Relaxed point defects in Zr3Al2N (P4132)

Each is one defect in a periodic cell, named by the atoms that it adds and removes. Nearby atoms may have rearranged, and its site needn't be the most stable one. Unless it was free, the lattice is the bulk crystal's, which may come from another functional.

One interstitial H atom (Al16HN8Zr24, net moment 2.9 μB), relaxed in r2SCAN with the lattice free:
49
Lattice="7.3952 7.3952 -0.0029 0 7.3923 7.3923 7.3923 -7.3923 0" pbc="T T T"
Zr 6.475 -2.158 0.324
Zr 6.481 5.236 0.322
Al 0.542 0.543 0.543
Al 7.937 0.54 0.545
Zr 8.931 -4.009 0.929
N 4.622 -0.924 0.935
N 12.018 -0.923 0.932
Zr 8.933 3.386 0.923
Al 6.098 2.401 1.306
Al 13.483 2.394 1.313
Zr 3.367 0.942 1.516
Zr 10.78 0.93 1.541
Zr 4.018 4.624 2.169
Zr 11.407 4.61 2.166
Al 8.716 -1.308 2.394
Al 8.708 6.091 2.392
Zr 5.888 -0.33 2.766
N 2.773 2.772 2.782
N 10.166 2.775 2.778
Zr 5.863 7.083 2.777
Al 6.861 -3.155 3.164
H 4.192 0.495 3.212
Al 6.859 4.24 3.167
Zr 8.321 1.538 3.386
Zr 8.307 8.933 3.389
Zr 4.638 2.191 4.037
Zr 12.019 2.166 4.017
Al 3.159 6.855 4.245
Al 10.494 6.797 4.302
N 6.469 0.925 4.631
Zr 2.17 4.008 4.635
Zr 9.557 4.008 4.632
N 6.472 8.321 4.63
Al 5.01 5.019 5.015
Al 12.404 5.011 5.008
Zr 7.705 -0.928 5.234
Zr 7.704 6.468 5.24
Zr 7.08 2.778 5.865
Zr 7.082 10.176 5.863
Al 9.782 1.313 6.08
Al 9.788 8.708 6.088
N 8.315 4.618 6.481
Zr 5.235 7.713 6.475
Zr 12.63 7.71 6.489
N 8.324 12.019 6.473
Al 4.24 3.164 6.862
Al 4.237 10.554 6.86
Zr 2.769 5.866 7.091
Zr 10.165 5.86 7.092

One N vacancy (Al16N7Zr24, net moment 3.3 μB), relaxed in r2SCAN:
47
Lattice="-7.3844 -7.3844 0 0 7.3844 7.3844 -7.3844 0 -7.3844" pbc="T T T"
Al -14.212 -6.827 -6.827
Zr -10.757 -2.702 -5.23
Zr -8.92 -0.311 -4.615
Al -7.916 -3.156 -4.232
Zr -6.528 1.527 -4
Zr -10.086 -5.23 -3.373
Al -11.617 -0.532 -3.156
Al -4.225 -0.505 -3.177
N -8.32 0.929 -2.751
Zr -12.615 -3.373 -2.702
Al -9.787 -2.403 -2.403
Zr -7.085 -0.927 -2.168
Zr -7.695 -4.615 -1.535
Zr -7.738 2.769 -1.493
Al -5.005 1.331 -1.341
N -6.455 -2.751 -0.936
Zr -9.552 0.3 -0.927
Zr -2.146 0.322 -0.919
N -6.479 4.609 -0.91
Al -10.54 -4.232 -0.532
Al -10.561 3.159 -0.505
Zr -4.615 -1.493 -0.353
Zr -12 -1.535 -0.311
Zr -8.311 -2.168 0.3
Zr -8.303 5.239 0.322
Al -6.842 0.542 0.542
Zr -5.858 -4 0.856
N -10.135 -0.936 0.929
N -2.775 -0.91 0.905
Zr -5.858 3.378 0.933
Al -8.726 2.379 1.331
Al -1.314 2.386 1.31
Zr -11.384 0.856 1.527
Zr -4.006 0.933 1.526
Zr -3.372 4.605 2.16
Al -6.054 -1.341 2.379
Al -6.075 6.07 2.386
Zr -8.877 -0.353 2.769
N -4.615 2.769 2.769
Al -7.889 -3.177 3.159
Zr -6.451 1.526 3.378
Zr -2.779 2.16 4.012
N -8.295 0.905 4.609
Zr -5.224 4.012 4.605
Al -2.388 4.996 4.996
Zr -7.062 -0.919 5.239
Al -4.998 1.31 6.07

One interstitial He atom (Al16HeN8Zr24, net moment 2.9 μB), relaxed in r2SCAN with the lattice free:
49
Lattice="-7.411 -0.0114 -7.4025 0.0095 7.4018 -7.4006 7.4047 -7.3974 -0.0052" pbc="T T T"
Al -1.286 2.38 -13.518
Zr -3.385 4.603 -12.677
Al -6.147 6.034 -12.509
Zr -1.522 -0.32 -12.053
N -4.624 2.762 -12.069
Zr 0.966 1.513 -11.439
Al 3.02 -0.732 -10.755
Zr -2.768 2.146 -10.827
N -0.911 0.92 -10.215
Zr -5.23 3.974 -10.193
Al -2.381 -2.39 -9.834
Al -2.39 5.022 -9.834
He 4.241 0.77 -9.734
Zr 0.335 -0.928 -9.594
Zr -0.298 -4.638 -8.974
Zr -0.319 2.779 -8.978
Al -5 1.289 -8.74
Al 2.241 1.33 -8.635
Zr -2.16 0.298 -8.367
N 0.934 4.624 -8.376
N 0.939 -2.781 -8.349
Zr 5.352 0.318 -8.195
Al -3.159 3.154 -7.987
Zr -4.622 -1.561 -7.762
Zr 2.808 -1.529 -7.77
Zr -0.929 -2.189 -7.133
Zr -0.896 5.209 -7.119
Al 0.566 -6.86 -6.894
Al 0.508 0.514 -6.856
Zr 1.554 -4.023 -6.522
N -2.775 -0.955 -6.525
N 4.657 -0.941 -6.493
Zr 1.546 3.369 -6.528
Al -1.305 2.386 -6.149
Zr -4.011 0.891 -5.877
Zr 3.401 0.922 -5.906
Zr 4.015 -2.75 -5.282
Al 1.327 -1.334 -5.039
N 2.814 -4.627 -4.677
Zr -1.507 -0.334 -4.71
Al -0.535 -3.174 -4.278
Al 6.878 -3.171 -4.279
Zr 0.96 1.527 -4.051
Zr 4.769 -5.16 -3.503
Al 3.172 -0.548 -3.193
Zr 2.189 -3.413 -2.808
N -0.902 0.904 -2.83
Zr 0.313 -0.932 -2.203
Al 4.238 -4.25 -0.592
